Relaxed structures from a DFT study of Si on C's site near the interface of SiO2 on 4H-SiC(11-20)

They can include metastable forms and reference structures, such as a clean host or a free molecule. Learned potentials proposed many of the starting structures, and made any amorphous part.

A periodic cell (C79H4O57Si107, charge +3, net moment 1 μB), relaxed in r2SCAN:
247
Lattice="10.6618 0 0 0 10.0772 0 0.455 0.5969 26.1351" pbc="T T T"
Si 2.807 0.19 0.547
C 8.096 2.133 0.481
C 6.406 9.519 0.525
Si 8.091 0.243 0.642
C 2.83 2.104 0.552
C 4.555 7.085 0.636
Si 6.342 7.623 0.622
C 1.061 9.54 0.57
Si 1.029 2.693 0.689
Si 6.33 2.75 0.722
C 0.938 4.572 0.725
Si 4.577 5.202 0.674
Si 9.916 5.38 0.737
C 10.047 7.25 0.703
C 6.34 4.616 0.78
Si 1.165 7.691 0.84
Si 10.664 0.296 1.878
Si 5.503 0.176 2.116
Si 3.716 2.696 2.131
Si 8.999 2.77 2.087
C 3.718 9.621 2.128
C 0.106 2.138 2.186
C 5.478 2.056 2.233
C 3.696 4.57 2.214
C 9.019 4.649 2.233
Si 1.919 5.14 2.234
C 7.266 7.131 2.198
Si 3.744 7.709 2.222
Si 9.039 7.791 2.186
C 8.948 9.683 2.171
Si 7.239 5.246 2.275
C 1.997 7.027 2.325
Si 8.136 0.227 3.739
Si 3.107 0.26 3.737
C 2.836 2.103 3.726
C 8.146 2.114 3.703
Si 1.006 9.614 3.662
C 6.366 9.634 3.712
Si 1.009 2.674 3.764
Si 6.358 2.702 3.767
C 1.023 4.57 3.803
C 6.354 4.589 3.796
Si 4.584 5.209 3.767
Si 9.883 5.18 3.787
C 4.615 7.112 3.765
C 9.882 7.101 3.772
Si 1.051 7.391 3.85
Si 6.388 7.745 3.75
Si 5.522 0.181 5.31
C 0.125 2.104 5.345
C 5.485 2.069 5.314
Si 3.712 2.705 5.311
Si 8.997 2.717 5.293
C 3.71 4.58 5.318
C 9.015 4.594 5.332
Si 7.234 5.222 5.331
C 7.249 7.118 5.308
Si 3.728 7.718 5.313
Si 9.017 7.733 5.331
C 3.747 9.617 5.325
C 8.973 9.633 5.319
Si 1.934 5.157 5.367
C 1.954 7.054 5.396
Si 10.686 0.249 5.54
C 2.806 2.076 6.838
C 8.133 2.076 6.848
Si 2.817 0.187 6.863
Si 8.111 0.187 6.888
Si 1.032 2.705 6.897
Si 6.356 2.702 6.868
C 1.026 4.58 6.891
C 6.361 4.588 6.871
Si 4.59 5.216 6.871
Si 9.911 5.216 6.873
C 4.594 7.109 6.854
C 9.917 7.115 6.861
Si 1.03 7.721 6.902
Si 6.367 7.731 6.86
C 1.034 9.62 6.92
C 6.36 9.62 6.863
C 5.466 2.072 8.405
C 10.796 2.071 8.426
Si 3.69 2.698 8.394
Si 9.02 2.703 8.404
C 3.697 4.584 8.402
C 9.028 4.588 8.404
Si 1.924 5.218 8.431
Si 7.253 5.218 8.41
C 1.925 7.112 8.423
C 7.257 7.112 8.394
Si 3.702 7.733 8.396
Si 9.03 7.735 8.412
C 3.691 9.623 8.397
C 9.024 9.627 8.405
Si 5.465 10.256 8.408
Si 10.798 10.258 8.464
C 2.792 2.068 9.918
C 8.126 2.074 9.942
Si 6.353 2.7 9.949
C 6.366 4.585 9.948
Si 4.591 5.216 9.944
Si 9.922 5.219 9.944
C 4.597 7.108 9.919
C 9.928 7.114 9.941
Si 6.372 7.734 9.936
C 6.353 9.625 9.942
Si 2.799 10.252 9.947
Si 1.019 2.704 9.977
C 1.035 4.587 9.963
Si 1.038 7.737 9.964
C 1.024 9.629 9.979
Si 8.128 10.256 9.952
Si 3.67 2.696 11.446
C 5.444 2.071 11.495
C 10.776 2.091 11.538
Si 9.005 2.705 11.484
C 3.702 4.575 11.479
C 9.04 4.588 11.478
Si 1.934 5.223 11.503
Si 7.266 5.216 11.48
C 1.937 7.114 11.487
C 7.287 7.111 11.463
Si 3.709 7.723 11.454
Si 9.059 7.743 11.488
C 3.687 9.613 11.484
C 9.015 9.631 11.482
Si 5.45 10.253 11.483
Si 10.789 10.269 11.517
C 2.744 2.049 12.931
C 4.657 7.052 12.926
C 8.076 2.05 13.028
Si 6.337 2.705 13.015
C 6.378 4.572 13.042
Si 4.603 5.175 13.02
Si 9.956 5.245 13.001
C 9.961 7.126 13.03
Si 6.398 7.737 12.982
Si 1.079 7.759 13.04
C 1.008 9.634 13.045
C 6.319 9.632 13.014
Si 2.771 10.248 13.015
Si 8.098 10.229 13.022
Si 1.014 2.744 13.09
C 1.089 4.637 13.074
Si 3.877 7.681 14.438
Si 3.535 2.634 14.452
Si 8.979 2.744 14.476
C 9.047 4.62 14.505
Si 7.304 5.298 14.524
C 7.268 7.154 14.529
C 3.723 9.557 14.531
C 8.995 9.564 14.503
C 10.726 2.048 14.611
C 3.731 4.512 14.608
Si 1.991 5.348 14.627
C 2.091 7.235 14.557
Si 9.03 7.707 14.566
Si 5.505 10.194 14.62
Si 10.705 10.231 14.552
C 5.362 2.025 14.651
H 8.51 9.944 15.411
H 2.881 2.095 15.66
O 4.768 7.252 15.766
O 3.076 9.501 15.825
O 5.502 2.684 15.87
O 6.445 4.966 15.878
O 0.971 5.074 15.854
O 9.713 6.932 15.883
O 6.222 9.443 15.878
O 0.578 9.491 15.902
O 8.449 2.345 15.986
O 0.338 2.45 16.008
Si 4.97 4.325 16.017
Si 10.022 5.321 15.96
Si 6.313 7.794 16.017
Si 1.787 8.423 16.004
Si 9.683 2.802 16.979
O 9.604 4.423 17.25
O 4.322 4.598 17.439
O 1.672 7.596 17.361
O 6.949 7.434 17.454
O 9.68 2.032 18.356
Si 7.162 8.109 18.934
Si 4.537 4.247 19.007
Si 1.731 7.771 18.972
O 8.605 8.857 18.955
O 5.848 9.043 19.122
O 4.019 2.758 19.248
O 3.316 7.985 19.228
O 6.111 4.314 19.335
O 0.634 8.905 19.353
O 3.671 10.387 19.618
O 1.38 6.447 19.84
Si 4.405 8.996 19.85
Si 9.296 2.076 19.926
O 3.717 5.263 19.922
Si 9.83 9.183 19.989
O 7.74 2.416 20.138
Si 3.278 1.719 20.212
O 1.694 2.007 20.201
O 7.183 7.079 20.168
O 9.673 0.627 20.484
Si 6.87 3.677 20.621
O 10.137 3.18 20.745
Si 2.437 5.681 20.811
Si 0.973 2.963 21.284
O 7.74 4.836 21.315
O 1.708 4.39 21.433
O 9.698 8.341 21.355
O 4.619 8.619 21.407
Si 7.155 6.31 21.587
O 5.787 3.242 21.72
O 3.682 1.783 21.777
O 3 6.601 22.027
O 5.636 6.299 22.159
Si 4.408 7.335 22.363
Si 4.976 2.203 22.617
O 1.01 2.264 22.764
O 8.071 6.966 22.753
Si 8.961 8.309 22.776
O 5.876 0.91 22.931
O 7.995 9.561 23.109
Si 7.176 0.659 23.835
O 8.063 2.019 23.892
O 4.433 7.869 23.894
O 10.103 8.227 23.93
O 4.541 2.885 24.013
O 10.04 3.775 24.013
Si 0.855 3.123 24.11
O 2.216 4.021 24.322
O 7.579 4.561 24.403
Si 8.636 3.308 24.678
Si 3.646 3.68 25.065
Si 3.974 8.349 25.34
Si 10.317 8.975 25.32
O 1.034 9.903 25.341
O 6.48 10.468 25.323
O 7.454 7.43 25.438
O 4.317 5.106 25.501
Si 7.77 5.806 25.451
O 3.901 9.991 25.452
O 9.212 10.148 25.509
O 0.757 2.459 25.602
O 9.377 5.661 25.645
H 5.999 2.882 25.715
O 2.493 7.737 25.697
H 1.922 5.586 26

A periodic cell (C79H4O57Si107, charge +3, net moment 1 μB), relaxed in r2SCAN:
247
Lattice="10.6618 0 0 0 10.0772 0 0.455 0.5969 26.1351" pbc="T T T"
Si 2.785 0.189 0.548
C 8.087 2.123 0.481
C 6.372 9.511 0.528
C 2.821 2.1 0.554
C 4.54 7.08 0.639
Si 6.325 7.608 0.625
C 1.044 9.531 0.569
Si 8.08 0.239 0.652
Si 1.018 2.69 0.688
Si 6.322 2.745 0.723
C 0.928 4.559 0.717
Si 4.566 5.196 0.677
Si 9.909 5.369 0.737
C 10.039 7.239 0.704
C 6.331 4.61 0.78
Si 1.159 7.676 0.844
Si 10.662 0.299 1.885
Si 5.484 0.181 2.138
Si 3.713 2.697 2.132
Si 8.996 2.768 2.086
C 0.1 2.135 2.185
C 5.472 2.05 2.239
C 3.694 4.558 2.214
C 9.01 4.637 2.228
Si 1.915 5.129 2.227
C 7.257 7.127 2.195
Si 3.718 7.689 2.227
Si 9.037 7.776 2.193
C 3.658 9.613 2.156
C 8.943 9.673 2.173
Si 7.235 5.241 2.274
C 1.992 6.981 2.307
Si 8.141 0.23 3.735
C 2.846 2.12 3.736
C 8.146 2.114 3.704
Si 6.383 7.741 3.748
Si 1.003 9.587 3.651
C 6.362 9.632 3.714
Si 3.102 0.302 3.777
Si 1.004 2.682 3.764
Si 6.358 2.705 3.77
C 1.02 4.562 3.799
C 6.352 4.59 3.796
Si 4.579 5.206 3.766
Si 9.877 5.181 3.781
C 4.61 7.11 3.764
C 9.871 7.066 3.764
Si 1.047 7.43 3.822
Si 5.526 0.187 5.313
C 5.488 2.072 5.318
Si 3.716 2.722 5.317
Si 9.001 2.727 5.295
C 3.712 4.586 5.321
C 9.014 4.593 5.332
Si 7.239 5.226 5.329
C 7.254 7.124 5.304
Si 3.717 7.714 5.311
Si 9.034 7.727 5.314
C 3.744 9.619 5.332
C 9.015 9.633 5.293
C 0.127 2.128 5.359
Si 1.933 5.168 5.359
C 1.951 7.045 5.383
Si 10.731 0.294 5.536
C 2.812 2.084 6.842
C 8.14 2.078 6.848
Si 2.828 0.197 6.874
Si 8.136 0.194 6.883
Si 1.037 2.725 6.899
Si 6.363 2.708 6.868
C 1.033 4.59 6.892
C 6.366 4.593 6.87
Si 4.593 5.224 6.868
Si 9.917 5.221 6.867
C 4.6 7.117 6.851
C 9.924 7.119 6.855
Si 1.04 7.723 6.884
Si 6.375 7.733 6.855
C 1.048 9.627 6.914
C 6.381 9.624 6.855
C 5.475 2.078 8.405
C 10.805 2.077 8.427
Si 3.698 2.706 8.395
Si 9.03 2.709 8.403
C 3.705 4.591 8.402
C 9.036 4.593 8.402
Si 1.931 5.227 8.426
Si 7.261 5.223 8.407
C 1.933 7.122 8.416
C 7.266 7.117 8.391
Si 3.711 7.738 8.394
Si 9.04 7.738 8.405
C 3.708 9.628 8.398
C 9.038 9.631 8.401
Si 5.481 10.263 8.408
Si 0.149 10.266 8.461
C 2.801 2.074 9.919
C 8.136 2.079 9.94
Si 6.363 2.706 9.948
C 6.375 4.59 9.947
Si 4.6 5.222 9.942
Si 9.932 5.225 9.941
C 4.607 7.114 9.917
C 9.938 7.119 9.936
Si 6.382 7.738 9.933
C 6.366 9.63 9.94
Si 2.812 10.259 9.948
Si 8.14 10.261 9.948
Si 1.029 2.711 9.976
C 1.044 4.594 9.961
Si 1.049 7.742 9.959
C 1.037 9.634 9.975
Si 3.681 2.702 11.445
C 5.454 2.076 11.494
C 10.787 2.096 11.537
Si 9.016 2.71 11.482
C 3.712 4.58 11.477
C 9.05 4.593 11.476
Si 1.943 5.229 11.5
Si 7.276 5.221 11.478
C 1.946 7.12 11.483
C 7.297 7.116 11.461
Si 3.719 7.728 11.452
Si 9.069 7.747 11.484
C 3.698 9.618 11.483
C 9.027 9.636 11.478
Si 5.461 10.259 11.482
Si 10.8 10.275 11.514
C 2.754 2.053 12.93
C 4.667 7.057 12.924
C 8.087 2.055 13.026
Si 6.347 2.71 13.013
C 6.388 4.577 13.04
Si 4.613 5.18 13.018
Si 9.966 5.249 12.998
C 9.971 7.131 13.027
Si 6.408 7.741 12.98
Si 1.089 7.763 13.037
C 1.019 9.639 13.042
C 6.33 9.636 13.012
Si 8.109 10.234 13.019
Si 2.781 10.253 13.015
Si 1.024 2.749 13.089
C 1.099 4.642 13.072
Si 3.887 7.685 14.436
Si 3.546 2.639 14.451
Si 8.989 2.749 14.473
C 9.057 4.624 14.503
Si 7.314 5.302 14.522
C 7.278 7.158 14.527
C 3.733 9.562 14.531
C 9.006 9.568 14.5
Si 10.715 10.235 14.549
C 5.372 2.03 14.65
C 10.736 2.053 14.609
C 3.741 4.517 14.606
Si 2 5.353 14.625
C 2.1 7.239 14.555
Si 9.04 7.711 14.563
Si 5.515 10.198 14.619
H 8.52 9.949 15.408
H 2.891 2.1 15.659
O 4.777 7.255 15.763
O 3.087 9.504 15.825
O 5.512 2.688 15.869
O 6.454 4.97 15.877
O 0.981 5.078 15.852
O 9.723 6.936 15.88
O 6.232 9.446 15.877
O 0.588 9.497 15.899
O 8.457 2.349 15.982
O 0.346 2.453 16.007
Si 4.979 4.33 16.016
Si 10.032 5.324 15.958
Si 6.322 7.796 16.015
Si 1.796 8.426 16.002
Si 9.69 2.805 16.977
O 9.613 4.426 17.247
O 4.329 4.602 17.436
O 1.676 7.6 17.36
O 6.955 7.433 17.452
O 9.683 2.033 18.352
Si 7.164 8.105 18.934
Si 4.537 4.252 19.006
Si 1.73 7.772 18.971
O 8.605 8.856 18.957
O 5.85 9.037 19.122
O 4.005 2.768 19.25
O 3.313 7.992 19.231
O 6.11 4.308 19.337
O 0.632 8.905 19.354
O 3.685 10.394 19.617
O 1.381 6.447 19.838
Si 9.298 2.077 19.922
O 3.723 5.275 19.919
Si 4.407 8.997 19.851
Si 9.829 9.183 19.991
O 7.742 2.413 20.135
Si 3.276 1.72 20.212
O 1.689 1.996 20.2
O 7.183 7.073 20.166
O 9.674 0.628 20.483
Si 6.869 3.67 20.621
O 10.138 3.183 20.739
Si 2.439 5.682 20.808
Si 0.973 2.961 21.28
O 7.736 4.83 21.317
O 1.716 4.384 21.423
O 9.693 8.343 21.358
O 4.62 8.62 21.408
Si 7.152 6.305 21.586
O 5.788 3.231 21.721
O 3.676 1.785 21.778
O 2.998 6.602 22.027
O 5.632 6.298 22.159
Si 4.406 7.335 22.364
Si 4.969 2.2 22.621
O 1.003 2.262 22.76
O 8.069 6.96 22.752
Si 8.955 8.304 22.777
O 5.863 0.904 22.942
O 7.981 9.552 23.111
Si 7.17 0.653 23.836
O 8.058 2.01 23.893
O 4.431 7.872 23.895
O 10.093 8.223 23.933
O 4.537 2.884 24.016
O 10.032 3.768 24.013
Si 0.848 3.117 24.109
O 2.21 4.014 24.317
O 7.569 4.552 24.404
Si 8.629 3.301 24.679
Si 3.637 3.677 25.066
Si 3.962 8.345 25.341
Si 10.3 8.961 25.329
O 1.005 9.907 25.347
O 6.479 10.47 25.334
O 7.438 7.423 25.438
O 4.308 5.102 25.501
Si 7.76 5.799 25.451
O 3.9 9.989 25.465
O 9.174 10.118 25.521
O 0.752 2.45 25.599
O 9.367 5.657 25.642
H 5.989 2.876 25.719
O 2.477 7.742 25.682
H 1.911 5.58 25.994

A periodic cell (C79H4O57Si107, charge +4), relaxed in r2SCAN:
247
Lattice="10.6618 0 0 0 10.0772 0 0.455 0.5969 26.1351" pbc="T T T"
Si 2.791 0.191 0.537
C 2.824 2.101 0.548
C 8.09 2.125 0.48
C 6.371 9.508 0.524
C 4.541 7.079 0.638
Si 6.326 7.602 0.622
C 1.048 9.534 0.561
Si 8.091 0.248 0.652
Si 1.021 2.693 0.681
Si 6.324 2.748 0.718
C 0.93 4.562 0.715
Si 4.568 5.195 0.672
Si 9.911 5.371 0.733
C 10.042 7.24 0.704
C 6.333 4.611 0.778
Si 1.162 7.678 0.841
Si 10.668 0.305 1.871
Si 5.492 0.186 2.14
Si 3.712 2.698 2.123
Si 8.997 2.771 2.086
C 3.665 9.611 2.147
C 0.103 2.138 2.182
C 5.473 2.053 2.237
C 3.694 4.558 2.212
C 9.012 4.641 2.228
Si 1.916 5.13 2.223
C 7.258 7.129 2.195
Si 3.721 7.687 2.222
Si 9.039 7.775 2.191
C 8.948 9.673 2.18
Si 7.236 5.242 2.271
C 1.993 6.983 2.307
Si 0.992 9.589 3.649
Si 8.142 0.232 3.739
C 2.843 2.114 3.732
C 8.146 2.116 3.705
Si 6.382 7.742 3.747
C 6.362 9.633 3.715
Si 3.112 0.3 3.76
Si 1.001 2.683 3.762
Si 6.358 2.707 3.768
C 1.02 4.564 3.799
C 6.351 4.591 3.796
Si 4.579 5.206 3.763
Si 9.879 5.183 3.779
C 4.609 7.11 3.764
C 9.872 7.074 3.766
Si 1.051 7.427 3.819
Si 5.522 0.188 5.31
C 5.484 2.073 5.317
Si 3.712 2.721 5.314
Si 9 2.73 5.293
C 3.708 4.586 5.32
C 9.011 4.597 5.333
Si 7.237 5.229 5.326
C 7.252 7.125 5.305
Si 3.714 7.714 5.308
Si 9.03 7.732 5.315
C 3.733 9.618 5.327
C 9.006 9.636 5.302
C 0.124 2.131 5.358
Si 1.93 5.169 5.357
C 1.949 7.048 5.384
Si 10.728 0.292 5.529
C 2.807 2.086 6.841
C 8.135 2.081 6.849
Si 2.82 0.198 6.87
Si 8.129 0.194 6.88
Si 1.032 2.727 6.895
Si 6.36 2.71 6.865
C 1.029 4.592 6.894
C 6.362 4.594 6.871
Si 4.59 5.226 6.865
Si 9.914 5.225 6.865
C 4.595 7.118 6.852
C 9.92 7.122 6.858
Si 1.036 7.727 6.884
Si 6.37 7.736 6.853
C 1.042 9.63 6.918
C 6.371 9.626 6.858
C 5.468 2.079 8.405
C 10.798 2.08 8.427
Si 3.691 2.708 8.39
Si 9.025 2.711 8.398
C 3.7 4.593 8.403
C 9.031 4.595 8.404
Si 1.927 5.231 8.423
Si 7.257 5.228 8.402
C 1.929 7.124 8.418
C 7.261 7.12 8.392
Si 3.706 7.741 8.392
Si 9.036 7.742 8.403
C 3.702 9.631 8.399
C 9.031 9.634 8.404
Si 5.474 10.263 8.405
Si 10.805 10.267 8.458
C 2.794 2.076 9.918
C 8.129 2.08 9.942
Si 6.359 2.71 9.938
C 6.369 4.592 9.949
Si 4.595 5.226 9.938
Si 9.928 5.229 9.938
C 4.603 7.116 9.92
C 9.934 7.122 9.938
Si 6.378 7.74 9.931
C 6.362 9.631 9.942
Si 2.806 10.26 9.945
Si 8.135 10.262 9.947
Si 1.022 2.715 9.969
C 1.04 4.596 9.963
Si 1.044 7.745 9.957
C 1.031 9.637 9.977
Si 3.672 2.706 11.437
C 5.445 2.074 11.495
C 10.78 2.099 11.539
Si 9.011 2.715 11.475
C 3.708 4.583 11.479
C 9.046 4.595 11.479
Si 1.939 5.233 11.497
Si 7.276 5.225 11.472
C 1.944 7.123 11.485
C 7.294 7.116 11.462
Si 3.716 7.73 11.452
Si 9.068 7.749 11.483
C 3.694 9.62 11.487
C 9.022 9.638 11.48
Si 5.458 10.256 11.481
Si 10.795 10.277 11.513
C 2.747 2.055 12.931
C 4.665 7.061 12.93
C 8.082 2.052 13.036
Si 6.351 2.716 12.987
C 6.385 4.574 13.042
Si 4.611 5.18 13.018
Si 9.965 5.254 13
C 9.969 7.135 13.03
Si 6.411 7.738 12.982
Si 1.088 7.767 13.036
C 1.014 9.642 13.044
C 6.329 9.634 13.014
Si 8.111 10.233 13.022
Si 2.777 10.257 13.011
Si 1.016 2.756 13.082
C 1.097 4.646 13.073
Si 3.532 2.646 14.447
Si 3.897 7.674 14.45
Si 8.985 2.756 14.481
C 9.059 4.628 14.506
Si 7.317 5.3 14.525
C 7.278 7.157 14.532
C 3.723 9.576 14.546
C 9.003 9.572 14.506
C 10.735 2.056 14.612
C 3.743 4.517 14.61
Si 2.002 5.355 14.625
C 2.104 7.252 14.558
Si 9.043 7.711 14.569
Si 5.538 10.185 14.625
Si 10.717 10.237 14.552
C 5.351 2.015 14.687
H 8.523 9.954 15.415
H 2.886 2.102 15.662
O 4.78 7.256 15.776
O 3.088 9.519 15.82
O 5.53 2.68 15.868
O 6.453 4.959 15.874
O 0.985 5.088 15.853
O 9.728 6.94 15.882
O 6.24 9.437 15.886
O 0.591 9.509 15.905
O 8.463 2.35 15.987
O 0.348 2.459 15.998
Si 4.975 4.331 16.027
Si 10.034 5.329 15.965
Si 6.332 7.787 16.032
Si 1.791 8.434 16.016
Si 9.694 2.807 16.987
O 9.619 4.427 17.25
O 4.324 4.596 17.442
O 1.682 7.602 17.364
O 6.97 7.415 17.457
O 9.698 2.026 18.353
Si 7.174 8.092 18.944
Si 4.536 4.252 19.018
Si 1.734 7.771 18.983
O 8.612 8.845 18.955
O 5.856 9.02 19.113
O 3.315 7.996 19.228
O 3.985 2.777 19.256
O 6.112 4.297 19.331
O 0.634 8.902 19.355
O 3.713 10.398 19.606
O 1.386 6.442 19.841
Si 9.304 2.07 19.926
O 3.736 5.292 19.921
Si 4.417 8.993 19.851
Si 9.831 9.177 19.995
O 7.747 2.408 20.123
Si 3.276 1.71 20.215
O 1.686 1.97 20.205
O 7.192 7.062 20.174
O 9.672 0.621 20.485
Si 6.872 3.661 20.618
O 10.145 3.178 20.738
Si 2.446 5.678 20.813
Si 0.979 2.949 21.279
O 7.737 4.818 21.32
O 1.733 4.368 21.413
O 9.693 8.334 21.36
O 4.627 8.613 21.406
Si 7.155 6.293 21.594
O 5.79 3.215 21.712
O 3.675 1.771 21.78
O 2.999 6.598 22.033
O 5.635 6.289 22.163
Si 4.41 7.329 22.364
Si 4.968 2.192 22.619
O 1.005 2.257 22.762
O 8.074 6.947 22.759
Si 8.957 8.294 22.779
O 5.862 0.897 22.95
O 7.982 9.541 23.117
Si 7.176 0.651 23.828
O 8.066 2.005 23.89
O 4.438 7.871 23.894
O 10.096 8.218 23.935
O 4.538 2.883 24.012
O 10.035 3.771 24.01
Si 0.849 3.117 24.106
O 2.209 4.016 24.317
O 7.569 4.549 24.402
Si 8.632 3.302 24.67
Si 3.639 3.679 25.058
Si 3.966 8.344 25.336
Si 10.304 8.959 25.327
O 1.009 9.906 25.341
O 6.497 10.484 25.343
Si 7.763 5.798 25.444
O 7.441 7.423 25.435
O 4.31 5.103 25.498
O 3.912 9.99 25.46
O 9.177 10.116 25.527
O 0.75 2.451 25.598
O 9.369 5.656 25.641
H 5.99 2.875 25.716
O 2.481 7.744 25.681
H 1.912 5.583 25.991

A periodic cell (C79H4O57Si107), relaxed in r2SCAN:
247
Lattice="10.6618 0 0 0 10.0772 0 0.455 0.5969 26.1351" pbc="T T T"
C 8.125 2.119 0.5
C 6.481 9.505 0.535
Si 8.134 0.209 0.609
C 2.852 2.088 0.618
Si 6.388 7.623 0.648
Si 1.052 2.666 0.732
C 0.943 4.527 0.733
Si 4.605 5.203 0.697
C 4.618 7.086 0.651
C 10.008 7.21 0.745
Si 1.117 7.846 0.671
Si 2.846 0.181 0.783
Si 6.358 2.738 0.759
C 6.368 4.604 0.803
Si 9.94 5.363 0.785
C 1.229 9.596 1.441
Si 10.511 0.431 1.935
Si 5.589 0.152 2.14
Si 8.993 2.799 2.127
C 0.095 2.19 2.238
Si 3.762 2.704 2.183
C 3.733 4.565 2.223
Si 1.951 5.166 2.215
C 1.998 6.997 2.244
C 7.28 7.13 2.23
Si 3.741 7.699 2.232
Si 9.061 7.763 2.22
C 3.885 9.62 2.207
C 8.929 9.675 2.197
C 5.522 2.045 2.256
C 9.021 4.644 2.264
Si 7.255 5.251 2.304
Si 1.165 9.557 3.512
C 2.881 2.128 3.747
C 8.165 2.111 3.728
Si 8.144 0.221 3.772
Si 3.153 0.267 3.767
Si 1.054 2.695 3.796
Si 6.384 2.701 3.789
C 1.053 4.576 3.801
C 6.373 4.589 3.817
Si 4.601 5.214 3.779
Si 9.909 5.187 3.804
C 4.633 7.108 3.778
C 9.9 7.065 3.783
Si 1.078 7.417 3.777
Si 6.401 7.746 3.772
C 6.413 9.63 3.754
Si 5.55 0.177 5.33
C 0.149 2.115 5.345
C 5.511 2.071 5.331
Si 3.742 2.716 5.314
Si 9.033 2.721 5.307
C 3.734 4.586 5.332
C 9.035 4.59 5.346
Si 7.263 5.226 5.342
C 7.277 7.12 5.321
Si 3.738 7.726 5.311
Si 9.053 7.735 5.317
C 9.018 9.638 5.316
Si 10.744 0.253 5.376
Si 1.958 5.176 5.355
C 1.972 7.051 5.37
C 3.801 9.622 5.355
Si 2.844 0.187 6.845
C 2.829 2.08 6.84
C 1.059 9.628 6.838
Si 8.156 0.182 6.87
C 8.159 2.076 6.853
Si 1.05 2.707 6.884
Si 6.384 2.703 6.873
C 1.051 4.581 6.887
C 6.385 4.59 6.88
Si 4.612 5.224 6.87
Si 9.938 5.22 6.87
C 4.618 7.115 6.856
C 9.943 7.117 6.859
Si 1.059 7.729 6.857
Si 6.393 7.738 6.86
C 6.403 9.624 6.874
C 0.158 2.073 8.419
C 5.488 2.076 8.408
Si 3.71 2.699 8.389
Si 9.044 2.701 8.4
C 3.718 4.588 8.402
C 9.052 4.589 8.405
Si 1.944 5.223 8.415
Si 7.276 5.22 8.411
C 1.944 7.12 8.404
C 7.282 7.114 8.396
Si 3.723 7.739 8.386
Si 9.057 7.739 8.399
C 3.712 9.628 8.394
C 9.054 9.628 8.397
Si 0.165 10.258 8.405
Si 5.49 10.258 8.4
C 2.815 2.071 9.918
C 8.148 2.077 9.938
C 6.386 4.588 9.949
Si 4.61 5.217 9.94
Si 9.943 5.221 9.938
C 4.616 7.111 9.912
C 9.949 7.115 9.935
Si 1.059 7.741 9.942
Si 6.392 7.739 9.928
C 1.043 9.632 9.945
C 6.374 9.629 9.937
Si 2.82 10.255 9.933
Si 8.153 10.258 9.935
Si 1.042 2.701 9.966
Si 6.371 2.7 9.954
C 1.056 4.589 9.955
Si 3.727 7.725 11.441
C 5.47 2.079 11.498
C 10.797 2.092 11.526
Si 3.693 2.692 11.451
Si 9.027 2.703 11.479
C 3.72 4.574 11.475
C 9.058 4.591 11.471
Si 1.953 5.222 11.493
Si 7.28 5.219 11.481
C 1.952 7.116 11.473
C 7.303 7.116 11.457
Si 9.073 7.746 11.474
C 3.703 9.615 11.473
C 9.031 9.633 11.471
Si 5.468 10.264 11.474
Si 10.806 10.27 11.489
C 2.757 2.047 12.93
C 4.669 7.048 12.912
C 8.107 2.06 13.012
C 6.399 4.583 13.036
Si 4.617 5.171 13.02
Si 9.969 5.242 12.989
C 9.972 7.125 13.02
Si 1.091 7.755 13.025
Si 6.404 7.751 12.967
C 1.019 9.632 13.024
C 6.326 9.642 13.007
Si 2.785 10.245 13.007
Si 8.105 10.239 13.006
Si 1.04 2.737 13.081
Si 6.353 2.701 13.058
C 1.1 4.633 13.064
Si 3.869 7.692 14.407
Si 3.586 2.606 14.456
Si 8.994 2.743 14.463
C 9.053 4.622 14.498
Si 7.301 5.31 14.518
C 2.089 7.217 14.544
C 7.278 7.17 14.514
Si 9.037 7.713 14.547
C 3.736 9.533 14.499
C 9.007 9.569 14.486
Si 10.716 10.23 14.529
C 10.739 2.049 14.607
C 5.374 2.053 14.587
C 3.74 4.51 14.601
Si 2.008 5.337 14.615
Si 5.465 10.234 14.599
H 8.515 9.945 15.391
H 2.883 2.092 15.647
O 4.765 7.265 15.74
O 0.977 5.064 15.843
O 3.077 9.481 15.828
O 5.475 2.708 15.903
O 6.443 5.017 15.879
Si 10.032 5.322 15.937
O 9.716 6.933 15.873
O 0.579 9.48 15.881
O 6.212 9.472 15.852
O 8.466 2.349 15.983
O 0.354 2.437 16.018
Si 4.991 4.302 16.009
Si 6.298 7.823 15.975
Si 1.796 8.413 15.976
Si 9.697 2.81 16.968
O 9.618 4.432 17.241
O 4.326 4.642 17.43
O 6.919 7.472 17.429
O 1.643 7.6 17.352
O 9.689 2.068 18.367
Si 7.098 8.126 18.909
Si 4.503 4.271 18.987
Si 1.682 7.769 18.956
O 8.541 8.873 18.975
O 5.79 9.068 19.111
O 3.969 2.787 19.241
O 3.258 8.008 19.242
O 6.074 4.306 19.34
O 0.57 8.885 19.351
O 3.627 10.413 19.623
O 1.345 6.44 19.827
Si 9.29 2.091 19.931
O 3.686 5.278 19.926
Si 4.354 9.017 19.851
Si 9.774 9.179 20.002
O 7.733 2.435 20.131
O 7.08 7.067 20.117
Si 3.251 1.748 20.22
O 1.665 2.03 20.221
O 9.65 0.633 20.477
Si 6.839 3.677 20.621
O 10.116 3.179 20.79
Si 2.406 5.7 20.817
Si 0.957 2.972 21.327
O 7.683 4.863 21.301
O 9.633 8.339 21.365
O 4.576 8.646 21.406
O 1.686 4.407 21.451
Si 7.043 6.321 21.549
O 5.773 3.232 21.726
O 3.667 1.808 21.779
O 2.934 6.653 22.025
O 5.524 6.293 22.116
Si 4.347 7.378 22.387
Si 4.96 2.203 22.64
O 7.912 7.015 22.705
O 1.025 2.246 22.785
Si 8.864 8.304 22.781
O 5.851 0.905 22.931
O 7.973 9.607 23.092
Si 7.14 0.666 23.869
O 8.02 2.031 23.93
O 4.424 7.944 23.899
O 4.55 2.872 24.039
O 9.931 8.084 23.953
O 10.069 3.702 24.064
Si 0.882 3.052 24.175
O 2.238 3.957 24.362
O 7.619 4.568 24.415
Si 8.645 3.295 24.733
Si 3.669 3.643 25.134
Si 10.29 8.85 25.32
O 1.127 9.374 25.337
O 6.439 10.421 25.327
Si 3.984 8.33 25.404
O 4.351 5.074 25.523
Si 7.809 5.791 25.496
O 7.498 7.411 25.461
O 9.341 10.182 25.479
O 0.814 2.356 25.65
O 3.76 9.96 25.616
H 6.033 2.877 25.743
O 9.411 5.607 25.681
O 2.606 7.579 25.782
H 1.911 5.566 26.013
